Relaxed structures from a DFT study of the aqueous cleavage of the Si-O bond of Si(OH)3-OSi(OH)F2 (a cluster model of SiO2) by HF; 3 further explicit waters

They can include metastable forms and fragments. Learned potentials proposed many of the starting structures.

The reactants' complex (3 F, 11 H, 8 O and 2 Si atoms, singlet), relaxed in B3LYP-D4 in a continuum of water:
24
pbc="F F F"
O 0.445 2.053 0.147
Si 0.557 1.846 -1.44
F -0.176 3.025 -2.23
F 2.101 1.992 -1.819
O -0.018 0.465 -1.999
Si -0.215 -1.158 -1.832
O -0.268 -1.699 -3.366
O 1.074 -1.794 -1.066
O -1.617 -1.475 -1.076
F 1.239 -1.471 1.635
O 2.046 0.741 1.906
O -1.707 1.564 1.432
O -1.485 -1.153 1.61
H -0.442 1.887 0.64
H -0.429 -2.64 -3.528
H 1.153 -1.72 -0.09
H -1.651 -1.401 -0.088
H 1.63 -0.479 1.762
H 1.546 1.302 1.258
H 2.983 0.811 1.659
H -2.504 1.77 0.919
H -1.711 0.581 1.543
H -2.009 -1.693 2.222
H -0.543 -1.352 1.802

The products' complex (3 F, 11 H, 8 O and 2 Si atoms, singlet), relaxed in B3LYP-D4 in a continuum of water:
24
pbc="F F F"
O -2.036 -0.328 -1.696
Si -1.371 -1.741 -1.338
F -2.504 -2.843 -1.592
F -0.205 -2.136 -2.364
O -0.735 -1.891 0.132
Si 2.395 -0.162 0.249
O 2.039 0.931 1.376
O 1.837 0.385 -1.194
O 1.939 -1.69 0.538
F 3.999 -0.23 0.216
O -0.535 1.806 -1.264
O -0.472 1.847 1.456
O -1.639 -0.527 2.107
H -1.518 0.518 -1.561
H 1.117 1.301 1.458
H 0.377 1.444 -1.353
H 0.977 -1.89 0.428
H 1.845 -0.211 -1.961
H -0.594 2.561 -1.869
H -1.259 0.375 1.958
H -0.62 2.002 0.491
H -0.66 2.686 1.905
H -1.117 -1.377 0.93
H -1.263 -0.831 2.948

An intermediate (3 F, 11 H, 8 O and 2 Si atoms, singlet), relaxed in B3LYP-D4 in a continuum of water:
24
pbc="F F F"
O 0.151 -0.563 2.738
Si -0.206 0.869 2.082
F -1.755 1.185 2.381
F 0.549 1.993 2.95
O 0.072 1.006 0.543
Si 1.065 1.287 -0.842
O 1.529 2.783 -0.259
O 1.981 -0.091 -0.506
O -0.328 1.12 -1.807
F 1.987 1.541 -2.296
O -1.794 -2.211 -0.025
O -2.417 -0.033 -1.082
O 0.802 -2.163 0.703
H 0.422 -1.275 2.097
H 2.13 3.257 -0.852
H 2.673 -0.269 -1.159
H -0.184 1.174 -2.763
H -1.97 -2.951 -0.627
H -2.146 -0.951 -0.632
H -0.826 -2.26 0.196
H -1.541 0.473 -1.379
H -2.868 0.511 -0.412
H 1.314 -1.478 0.192
H 1.36 -2.953 0.758
